Relaxed structures: Ge/Ge0.875Sn0.125 on Ge0.875Sn0.125(001)

Each layer is strained to the substrate's lattice, and an alloy is one quasirandom cell.

A superlattice of the two layers (Ge91Sn5), relaxed in r2SCAN:
96
Lattice="8.1473 0 0 0 8.1473 0 0 0 34.0325" pbc="T T T"
Ge 8.135 0.006 0.66
Ge 8.139 4.072 0.651
Ge 4.08 4.169 0.72
Ge 4.084 8.056 0.73
Ge 2.021 4.092 2.076
Ge 6.125 4.096 2.091
Ge 2.021 8.131 2.08
Ge 6.125 8.127 2.1
Ge 2.041 2.039 3.462
Ge 6.108 2.04 3.47
Ge 2.011 6.111 3.497
Ge 6.137 6.11 3.512
Ge 0.003 2.038 4.867
Ge 4.073 2.038 4.872
Ge 0.004 6.11 4.919
Ge 4.072 6.11 4.873
Ge 0.004 0.011 6.287
Ge 4.074 0.001 6.274
Ge 0.004 4.063 6.288
Ge 4.074 4.074 6.275
Ge 2.042 0.004 7.68
Ge 6.11 0.004 7.679
Ge 2.042 4.069 7.68
Ge 6.11 4.069 7.679
Ge 2.042 2.037 9.079
Ge 6.111 2.036 9.081
Ge 2.04 6.109 9.074
Ge 6.113 6.109 9.076
Ge 0.005 2.036 10.476
Ge 4.075 2.036 10.474
Ge 0.005 6.108 10.476
Ge 4.075 6.108 10.475
Ge 0.006 -0.001 11.874
Ge 4.074 0.002 11.868
Ge 0.005 4.071 11.878
Ge 4.075 4.068 11.873
Ge 2.044 0 13.275
Ge 6.109 0.002 13.26
Ge 2.044 4.068 13.278
Ge 6.11 4.067 13.27
Ge 6.101 6.113 14.65
Ge 2.04 2.032 14.685
Ge 6.114 2.029 14.671
Ge 2.05 6.109 14.669
Ge 8.138 6.112 16.028
Ge 4.084 2.029 16.081
Ge 8.143 2.03 16.082
Ge 4.086 6.112 16.078
Ge 8.132 4.101 17.438
Ge 4.092 4.071 17.472
Ge 4.083 8.144 17.491
Ge 8.143 8.114 17.457
Ge 2.022 4.098 18.813
Ge 6.129 4.085 18.887
Ge 2.023 8.119 18.864
Ge 6.13 8.128 18.891
Ge 1.95 2.061 20.166
Ge 6.201 2.033 20.263
Ge 2.046 6.08 20.283
Ge 6.104 6.105 20.331
Sn 4.028 2.05 21.701
Ge 0.051 2.054 21.692
Ge 0.024 6.09 21.692
Ge 4.051 6.082 21.748
Ge 0.024 4.083 23.138
Ge 0.103 8.137 23.054
Ge 3.951 8.068 23.171
Ge 4.055 4.134 23.255
Sn 6.136 0.054 24.551
Ge 6.147 4.041 24.562
Ge 2.004 4.105 24.642
Ge 1.99 8.111 24.632
Ge 1.951 2.036 25.997
Ge 6.205 2.135 26.069
Ge 2.011 6.107 26.115
Sn 6.111 6.035 26.202
Ge 0.025 2.061 27.532
Sn 4.058 2.057 27.539
Ge 0.104 6.097 27.632
Ge 3.952 6.094 27.648
Ge 0.021 0.006 28.963
Ge 0.047 4.076 29.003
Ge 4.025 4.138 29.109
Ge 4.049 8.085 29.068
Ge 6.142 4.108 30.401
Ge 2.001 8.145 30.443
Ge 6.143 8.117 30.395
Ge 2 4.081 30.494
Ge 6.193 2.037 31.749
Ge 1.949 2.027 31.826
Ge 2.009 6.124 31.886
Ge 6.136 6.114 31.86
Sn 4.091 2.034 33.279
Ge 8.126 2.034 33.265
Ge 4.079 6.118 33.266
Ge 8.139 6.118 33.3
